Relaxed surfaces of TaSnCo (F-43m)

Miller indices refer to the conventional cell with roughly a = 5.9 Å. A slab's termination, or an adsorbate's site, needn't be the most stable one. Unless it was free, the lattice is the bulk crystal's, which may come from another functional.

A (111) slab (5 Co, 5 Sn and 5 Ta atoms), relaxed in PBEsol with the first 7 atoms held:
15
Lattice="4.1657 0 0 -2.0829 3.6076 0 0 0 30.2058" pbc="T T F"
Co 0 0 11.702
Ta 0 2.405 12.552
Sn 0 0 14.253
Co 0 2.405 15.103
Ta 2.083 1.203 15.953
Sn 0 2.405 17.654
Co 2.083 1.203 18.504
Sn 0 2.405 7.54
Co 2.083 1.203 8.328
Ta 0 0 9.116
Sn 2.083 1.203 10.852
Ta 0 0 19.344
Sn 2.083 1.203 21.056
Co 0 0 21.95
Ta 0 2.405 22.667

A (100) slab (10 Co, 10 Sn and 10 Ta atoms), relaxed in PBEsol:
30
Lattice="5.8912 0 0 0 5.8912 0 0 0 29.6281" pbc="T T F"
Co 1.473 4.418 7.529
Sn 3.242 0.296 8.682
Sn 5.595 2.649 8.682
Ta 2.584 3.308 9.176
Ta 0.362 5.529 9.176
Co 1.473 1.473 10.373
Co 4.418 4.418 10.373
Ta 0.045 2.99 11.775
Ta 2.901 5.847 11.775
Sn 5.853 0.038 11.934
Sn 2.984 2.907 11.934
Co 1.473 4.418 13.322
Co 4.418 1.473 13.351
Sn 2.942 0 14.814
Ta 5.889 0 14.814
Sn 0.003 2.946 14.814
Ta 2.947 2.946 14.814
Co 1.473 1.473 16.306
Co 4.418 4.418 16.277
Sn 2.984 2.984 17.694
Sn 5.853 5.853 17.694
Ta 2.901 0.044 17.853
Ta 0.045 2.901 17.853
Co 4.418 1.473 19.255
Co 1.473 4.418 19.255
Ta 0.362 0.362 20.452
Ta 2.584 2.584 20.452
Sn 5.595 3.242 20.946
Sn 3.242 5.595 20.946
Co 1.473 1.473 22.099

A (110) slab (7 Co, 7 Sn and 7 Ta atoms), relaxed in PBEsol:
21
Lattice="4.1657 0 0 0 5.8912 0 0 0 27.3972" pbc="T T F"
Sn 0 3.047 7.231
Ta 0 0.046 7.589
Co 2.083 1.43 7.579
Ta 2.083 2.897 9.467
Co 0 4.434 9.498
Sn 2.083 5.843 9.598
Ta 0 0.003 11.634
Co 2.083 1.461 11.629
Sn 0 2.947 11.59
Ta 2.083 2.933 13.699
Co 0 4.411 13.699
Sn 2.083 5.876 13.699
Ta 0 0.003 15.763
Co 2.083 1.461 15.769
Sn 0 2.947 15.807
Sn 2.083 5.843 17.799
Ta 2.083 2.897 17.93
Co 0 4.434 17.899
Ta 0 0.046 19.808
Co 2.083 1.43 19.819
Sn 0 3.047 20.166

A (331) slab (10 Co, 10 Sn and 10 Ta atoms), relaxed in PBEsol with the first 12 atoms held:
30
Lattice="4.1657 0 0 2.0829 9.079 0 0 0 27.7396" pbc="T T F"
Sn 4.166 3.823 11.505
Co 2.083 2.389 11.843
Ta 4.166 0.956 12.18
Sn 2.083 7.168 12.856
Co 4.166 5.734 13.194
Ta 2.083 4.301 13.532
Sn 2.083 1.434 14.208
Co 0 0 14.546
Ta 4.166 7.645 14.883
Sn 4.166 4.778 15.559
Co 2.083 3.345 15.897
Ta 4.166 1.911 16.235
Sn 4.166 2.735 7.527
Co 2.083 1.343 7.913
Ta 2.083 9.017 8.256
Sn 2.083 6.185 8.632
Co 4.166 4.744 9.149
Ta 2.083 3.351 9.42
Sn 2.083 0.466 10.218
Co 2.083 8.119 10.469
Ta 4.166 6.656 10.779
Sn 2.083 8.116 16.915
Co 4.166 6.709 17.292
Ta 2.083 5.233 17.627
Sn 2.083 2.301 18.21
Co 4.166 0.93 18.635
Ta 4.166 8.557 18.904
Co 2.083 4.191 19.815
Sn 4.165 5.815 19.804
Ta 4.166 2.912 20.116

A (210) slab (20 Co, 20 Sn and 20 Ta atoms), relaxed in PBEsol:
60
Lattice="5.8912 0 0 0 13.1732 0 0 0 28.0732" pbc="T T F"
Co 4.287 1.902 7.605
Sn 2.706 13.042 7.911
Sn 5.767 6.525 7.954
Ta 5.723 0.102 8.338
Ta 2.889 6.678 8.33
Co 1.61 4.704 8.855
Co 4.467 11.249 8.872
Sn 0.055 2.771 9.326
Sn 2.913 9.306 9.266
Ta 2.981 2.572 9.447
Ta 5.889 9.158 9.456
Co 1.423 0.668 10.093
Co 4.398 7.272 10.102
Ta 0.082 5.29 10.715
Ta 2.999 11.874 10.693
Sn 3.038 5.243 10.807
Sn 0.058 11.816 10.797
Co 4.466 3.275 11.4
Co 1.49 9.848 11.376
Ta 0.004 1.33 12.048
Sn 2.95 1.311 12.063
Sn 0.011 7.899 12.071
Ta 2.954 7.923 12.052
Co 1.508 5.94 12.714
Co 4.44 12.52 12.725
Ta 2.975 3.941 13.387
Sn 0.033 3.96 13.372
Ta 0.018 10.533 13.389
Sn 2.962 10.545 13.362
Co 1.489 1.974 14.038
Co 4.434 8.565 14.035
Ta 2.964 0.006 14.684
Ta 0.029 6.598 14.687
Sn 2.979 6.578 14.701
Sn 0.016 13.166 14.712
Co 1.495 11.192 15.348
Co 4.454 4.599 15.359
Ta 0.008 2.615 16.021
Sn 2.957 2.639 16.002
Sn 0.005 9.227 16.01
Ta 2.95 9.208 16.025
Co 4.435 0.69 16.698
Co 1.521 7.263 16.673
Sn 0.092 5.296 17.266
Sn 3.004 11.895 17.276
Ta 3.028 5.249 17.358
Ta 0.053 11.837 17.38
Co 1.452 3.267 17.971
Co 4.368 9.87 17.98
Ta 2.943 1.381 18.617
Ta 0.035 7.967 18.626
Sn 3.001 7.767 18.747
Sn 5.859 1.232 18.807
Co 4.556 5.834 19.219
Co 1.522 12.463 19.201
Ta 5.834 3.861 19.743
Ta 2.777 10.436 19.735
Sn 2.821 4.013 20.119
Sn 5.651 10.67 20.162
Co 1.342 8.637 20.468
